Relaxed surfaces of Pt2Al (Fm-3m)

Miller indices refer to the conventional cell with roughly a = 5.7 Å. A slab's termination, or an adsorbate's site, needn't be the most stable one. Unless it was free, the lattice is the bulk crystal's, which may come from another functional.

A (111) slab (5 Al and 10 Pt atoms), relaxed in r2SCAN:
15
Lattice="4.0839 0 0 -2.042 3.5368 0 0 0 29.2254" pbc="T T F"
Pt 2.042 1.179 7.248
Al 0 0 7.921
Pt 0 2.358 8.806
Pt 0 0 10.465
Al 0 2.358 11.287
Pt 2.042 1.179 12.117
Pt 0 2.358 13.782
Al 2.042 1.179 14.613
Pt 0 0 15.444
Pt 2.042 1.179 17.109
Al 0 0 17.939
Pt 0 2.358 18.76
Pt 0 0 20.42
Al 0 2.358 21.305
Pt 2.042 1.179 21.978

A (210) slab (10 Al and 20 Pt atoms), relaxed in r2SCAN:
30
Lattice="5.7756 0 0 -2.8878 6.4573 0 0 0 27.1346" pbc="T T F"
Al -0.008 0.081 7.783
Pt -0.015 2.432 8.275
Pt 1.452 4.64 8.402
Pt -1.455 4.653 8.4
Al 2.896 2.645 8.884
Pt 1.484 0.696 9.717
Pt 4.291 0.687 9.728
Al -0.001 5.15 10.345
Pt 1.46 3.212 10.974
Pt 4.318 3.21 10.976
Al 0.003 1.284 11.656
Pt -1.436 5.801 12.273
Pt 1.437 5.801 12.274
Al 2.888 3.876 12.913
Pt 1.452 1.937 13.568
Pt 4.324 1.938 13.567
Al 0 6.455 14.222
Pt -1.451 4.53 14.862
Pt 1.451 4.53 14.86
Al -0.003 2.59 15.479
Pt 1.457 0.664 16.159
Pt 4.315 0.663 16.16
Al 2.889 5.182 16.789
Pt 1.484 3.188 17.407
Pt 4.292 3.179 17.417
Al 2.879 1.229 18.251
Pt -1.433 5.678 18.734
Pt 1.436 5.692 18.732
Pt 0.015 1.442 18.86
Al 0.008 3.794 19.352

A (110) slab (8 Al and 16 Pt atoms), relaxed in r2SCAN:
24
Lattice="4.0839 0 0 0 5.7756 0 0 0 28.5138" pbc="T T F"
Al 0 0 7.094
Pt 2.042 1.465 7.145
Pt 2.042 4.311 7.145
Pt 0 1.45 9.166
Al 2.042 2.888 9.171
Pt 0 4.325 9.166
Al 0 0 11.191
Pt 2.042 1.442 11.208
Pt 2.042 4.334 11.208
Pt 0 1.444 13.236
Al 2.042 2.888 13.242
Pt 0 4.332 13.236
Al 0 0 15.272
Pt 2.042 1.444 15.278
Pt 2.042 4.331 15.278
Pt 0 1.446 17.306
Al 2.042 2.888 17.323
Pt 0 4.33 17.306
Al 0 0 19.343
Pt 2.042 1.437 19.348
Pt 2.042 4.338 19.348
Pt 0 1.423 21.368
Al 2.042 2.888 21.42
Pt 0 4.353 21.368

A (100) slab (10 Al and 20 Pt atoms), relaxed in r2SCAN:
30
Lattice="5.7756 0 0 0 5.7756 0 0 0 28.6589" pbc="T T F"
Al 0 0 7.534
Pt 1.528 1.528 8.55
Pt 4.247 1.528 8.55
Pt 1.528 4.248 8.55
Pt 4.247 4.248 8.55
Al 2.888 0 9.981
Al 0 2.888 9.979
Pt 1.443 1.444 11.459
Pt 4.333 1.444 11.459
Pt 1.443 4.332 11.459
Pt 4.333 4.332 11.459
Al 0 0 12.887
Al 2.888 2.888 12.892
Pt 1.442 1.444 14.329
Pt 4.333 1.444 14.329
Pt 1.442 4.332 14.329
Pt 4.333 4.332 14.329
Al 2.888 0 15.767
Al 0 2.888 15.772
Pt 1.443 1.444 17.2
Pt 4.333 1.444 17.2
Pt 1.443 4.332 17.2
Pt 4.333 4.332 17.2
Al 0 0 18.68
Al 2.888 2.888 18.678
Pt 1.528 1.36 20.109
Pt 4.247 1.36 20.109
Pt 1.528 4.416 20.109
Pt 4.247 4.416 20.109
Al 0 2.888 21.125

A (331) slab (10 Al and 20 Pt atoms), relaxed in r2SCAN:
30
Lattice="4.0839 0 0 2.042 8.9007 0 0 0 26.8076" pbc="T T F"
Pt 2.042 1.231 7.282
Al 2.042 8.804 7.473
Pt 4.084 7.359 7.848
Pt 4.084 4.73 8.461
Al 2.042 3.309 8.659
Pt 4.084 1.919 9.089
Pt 2.042 7.949 9.812
Al 4.084 6.544 10.158
Pt 2.042 5.139 10.437
Pt 2.042 2.363 11.061
Al 4.084 0.968 11.4
Pt 4.084 8.458 11.758
Pt 4.084 5.613 12.439
Al 2.042 4.196 12.741
Pt 4.084 2.801 13.081
Pt 4.084 0.009 13.727
Al 4.084 7.515 14.066
Pt 2.042 6.098 14.368
Pt 2.042 3.253 15.049
Al 4.084 1.843 15.408
Pt 2.042 0.448 15.746
Pt 4.084 6.573 16.371
Al 2.042 5.168 16.649
Pt 4.084 3.762 16.995
Pt 4.084 0.892 17.719
Al 4.084 8.402 18.148
Pt 2.042 6.982 18.347
Pt 2.042 4.352 18.959
Al 4.084 2.908 19.335
Pt 2.042 1.579 19.525

A (311) slab (18 Al and 36 Pt atoms), relaxed in r2SCAN with the first 26 atoms held:
54
Lattice="7.0736 0 0 2.3579 7.8202 0 0 0 29.8926" pbc="T T F"
Pt 4.716 0.711 11.463
Pt 5.895 4.621 11.463
Pt 7.074 2.133 12.334
Pt 8.253 6.043 12.334
Al 4.716 2.844 12.77
Al 5.895 6.754 12.77
Pt 2.358 3.555 13.205
Pt 3.537 7.465 13.205
Pt 3.537 1.066 14.076
Pt 4.716 4.976 14.076
Al 1.179 1.777 14.511
Al 2.358 5.687 14.511
Pt 5.895 2.488 14.946
Pt 7.074 6.398 14.946
Pt 0 0 15.817
Pt 1.179 3.91 15.817
Al 4.716 0.711 16.252
Al 5.895 4.621 16.252
Pt 2.358 1.422 16.688
Pt 3.537 5.332 16.688
Pt 4.716 2.844 17.558
Pt 5.895 6.754 17.558
Al 2.358 3.555 17.994
Al 3.537 7.465 17.994
Pt 5.895 0.355 18.429
Pt 7.074 4.266 18.429
Pt 3.626 5.336 7.293
Al 8.34 6.033 7.554
Al 6.968 2.149 7.68
Pt 4.704 2.897 7.989
Pt 5.965 6.664 7.975
Pt 5.882 0.329 8.801
Pt 7.148 4.267 8.805
Al 3.526 1.048 9.156
Al 4.766 4.969 9.367
Pt 1.211 1.761 9.679
Pt 2.377 5.69 9.757
Pt 3.522 3.156 10.59
Pt 4.721 7.152 10.591
Al 7.07 0.012 11.015
Al 1.185 3.899 11.022
Pt 1.2 1.776 19.213
Pt 2.3 5.696 19.253
Al 6.934 6.425 19.691
Al 5.964 2.511 19.975
Pt 3.54 3.219 20.19
Pt 4.544 7.16 20.266
Pt 4.521 0.712 21.021
Pt 5.719 4.777 21.083
Pt 8.082 3.537 21.35
Pt 7.137 0.669 21.46
Al 3.295 5.333 21.504
Al 2.332 1.514 21.598
Pt 8.094 6.193 21.783
